Relaxed structures: Ca5InSi2

One point defect at a time was put into Ca5InSi2: Ca-on-In antisite; Si interstitial; N interstitial. The perfect cell has 32 atoms. Its lattice was held, and the atoms relaxed.

A neutral Ca-on-In antisite in Ca5InSi2 (Fmmm), 32-atom cell, relaxed in r2SCAN:
{"group": "C222", "cell": {"a": 11.022, "b": 15.249, "c": 11.022}, "sites": [["Ca", "2a", 0, 0, 0], ["Ca", "4g", 0, 0.2508, 0], ["Ca", "4h", 0, 0.2608, 0.5], ["Ca", "8l", 0.0739, 0.1192, 0.2698], ["Ca", "8l", 0.0792, 0.3891, 0.2501], ["Ca", "8l", 0.2329, 0.382, 0.925], ["Ca", "8l", 0.2474, 0.112, 0.5763], ["In", "2b", 0, 0.5, 0], ["In", "2c", 0, 0.5, 0.5], ["In", "2d", 0, 0, 0.5], ["Si", "4k", 0.25, 0.25, 0.1403], ["Si", "4k", 0.25, 0.25, 0.3635], ["Si", "8l", 0.1389, 0.2466, 0.7513]]}

A neutral Ca-on-In antisite in Ca5InSi2 (Fmmm), 32-atom cell, relaxed in PBEsol:
{"group": "C222", "cell": {"a": 10.907, "b": 15.042, "c": 10.907}, "sites": [["Ca", "2a", 0, 0, 0], ["Ca", "4g", 0, 0.2508, 0], ["Ca", "4h", 0, 0.2595, 0.5], ["Ca", "8l", 0.0753, 0.1178, 0.2686], ["Ca", "8l", 0.0793, 0.3894, 0.2501], ["Ca", "8l", 0.2335, 0.3831, 0.924], ["Ca", "8l", 0.2478, 0.1113, 0.5771], ["In", "2b", 0, 0.5, 0], ["In", "2c", 0, 0.5, 0.5], ["In", "2d", 0, 0, 0.5], ["Si", "4k", 0.25, 0.25, 0.1391], ["Si", "4k", 0.25, 0.25, 0.3644], ["Si", "8l", 0.1377, 0.2465, 0.7511]]}

A neutral Si interstitial in Ca5InSi2 (Fmmm), 32-atom cell, relaxed in r2SCAN:
33
Lattice="-3.8968 -3.8968 -7.6247 -3.8968 -3.8968 7.6247 -7.7936 7.7936 0" pbc="T T T"
Ca -5.404 -1.516 -5.623
Ca -10.218 1.464 -5.543
In -3.797 -3.793 -3.767
In -7.681 0.091 -3.767
Ca -6.402 -2.513 -2.053
Ca -10.21 -1.311 -2.055
Ca -12.993 1.472 -2.055
Ca -2.494 -1.429 -1.962
Ca -5.317 1.394 -1.962
Ca -9.145 2.537 -1.973
Ca -11.646 -3.825 -0.103
Si -12.511 -0.829 -0.067
Ca -15.507 0.036 -0.103
Si -3.005 0.883 -0.052
Si -6.939 -4.78 -0.007
Si -8.669 -3.05 -0.007
Si -10.782 0.9 0.025
Si -6.858 3.112 -0.01
Si -8.57 4.824 -0.01
Ca -3.964 -3.811 0.24
Si -4.714 -0.825 0.222
Ca -7.7 -0.076 0.24
Ca -9.095 2.587 2.034
Ca -10.342 -1.375 2.063
Ca -2.233 -1.296 2.065
Ca -13.057 1.34 2.063
Ca -5.184 1.655 2.065
Ca -7.009 -3.121 2.475
Si -5.018 -1.129 2.653
In -3.926 -3.793 3.726
In -7.681 -0.038 3.726
Ca -10.256 1.426 5.476
Ca -5.259 -1.371 5.564

A neutral Si interstitial in Ca5InSi2 (Fmmm), 32-atom cell, relaxed in PBEsol:
33
Lattice="-3.856 -3.856 -7.521 -3.856 -3.856 7.521 -7.7127 7.7127 0" pbc="T T T"
Ca -5.346 -1.498 -5.533
Ca -10.122 1.438 -5.449
In -3.757 -3.753 -3.714
In -7.601 0.091 -3.714
Ca -6.353 -2.505 -2.048
Ca -10.112 -1.288 -2.042
Ca -12.849 1.448 -2.042
Ca -9.045 2.515 -1.961
Ca -2.475 -1.404 -1.946
Ca -5.253 1.373 -1.946
Ca -11.528 -3.779 -0.097
Si -12.388 -0.827 -0.062
Ca -15.339 0.033 -0.097
Si -2.965 0.883 -0.053
Si -6.858 -4.737 0.004
Si -8.585 -3.01 0.004
Si -10.66 0.9 0.028
Si -6.783 3.072 -0.013
Si -8.489 4.778 -0.013
Ca -3.922 -3.771 0.226
Si -4.671 -0.823 0.2
Ca -7.619 -0.074 0.226
Ca -2.21 -1.281 2.039
Ca -5.129 1.638 2.039
Ca -8.997 2.564 2.021
Ca -10.239 -1.345 2.056
Ca -12.906 1.322 2.056
Ca -6.942 -3.093 2.471
Si -4.967 -1.119 2.622
In -3.883 -3.741 3.671
In -7.589 -0.035 3.671
Ca -10.159 1.402 5.374
Ca -5.2 -1.352 5.49

A neutral N interstitial in Ca5InSi2 (Fmmm), 32-atom cell, relaxed in r2SCAN:
33
Lattice="-3.8968 -3.8968 -7.6247 -3.8968 -3.8968 7.6247 -7.7936 7.7936 0" pbc="T T T"
Ca -10.294 1.404 -5.546
Ca -5.488 -1.461 -5.411
In -11.652 3.931 -3.841
In -7.866 -0.054 -3.749
Ca -10.396 -1.371 -2.091
Ca -2.514 -1.376 -2.129
Ca -5.323 1.346 -2.083
Ca -9.14 2.497 -2.082
Ca -6.346 -2.711 -1.821
Ca -13.106 1.61 -1.82
Si -7.446 -4.891 0
N -5.781 -4.447 0
Si -8.846 -3.023 0
Si -4.745 -0.866 0
Si -12.592 -0.785 0
Ca -0.085 -0.062 0
Ca -7.818 -0.046 0
Si -10.764 0.827 0
Si -3.071 0.857 0
Si -6.927 3.01 0
Ca -3.967 3.883 0
Ca -11.456 3.961 0
Si -8.574 4.776 0
Ca -6.346 -2.711 1.821
Ca -13.106 1.61 1.82
Ca -10.396 -1.371 2.091
Ca -2.514 -1.376 2.129
Ca -5.323 1.346 2.083
Ca -9.14 2.497 2.082
In -7.866 -0.054 3.749
In -11.652 3.931 3.841
Ca -5.488 -1.461 5.411
Ca -10.294 1.404 5.546

A neutral N interstitial in Ca5InSi2 (Fmmm), 32-atom cell, relaxed in PBEsol:
33
Lattice="-3.856 -3.856 -7.521 -3.856 -3.856 7.521 -7.7127 7.7127 0" pbc="T T T"
Ca -10.198 1.372 -5.449
Ca -5.42 -1.426 -5.319
In -11.52 3.892 -3.79
In -7.787 -0.061 -3.685
Ca -10.31 -1.349 -2.08
Ca -2.492 -1.344 -2.118
Ca -5.254 1.322 -2.07
Ca -9.033 2.482 -2.067
Ca -6.292 -2.702 -1.803
Ca -12.967 1.595 -1.803
Si -7.382 -4.862 0
N -5.711 -4.398 0
Si -8.769 -2.974 0
Si -4.698 -0.86 0
Si -12.475 -0.782 0
Ca -7.735 -0.052 0
Ca -0.081 -0.068 0
Si -10.644 0.823 0
Si -3.023 0.863 0
Si -6.848 2.961 0
Ca -3.929 3.845 0
Ca -11.327 3.927 0
Si -8.482 4.735 0
Ca -6.292 -2.702 1.803
Ca -12.967 1.595 1.803
Ca -10.31 -1.349 2.08
Ca -2.492 -1.344 2.118
Ca -5.254 1.322 2.07
Ca -9.033 2.482 2.067
In -7.787 -0.061 3.685
In -11.52 3.892 3.79
Ca -5.42 -1.426 5.319
Ca -10.198 1.372 5.449
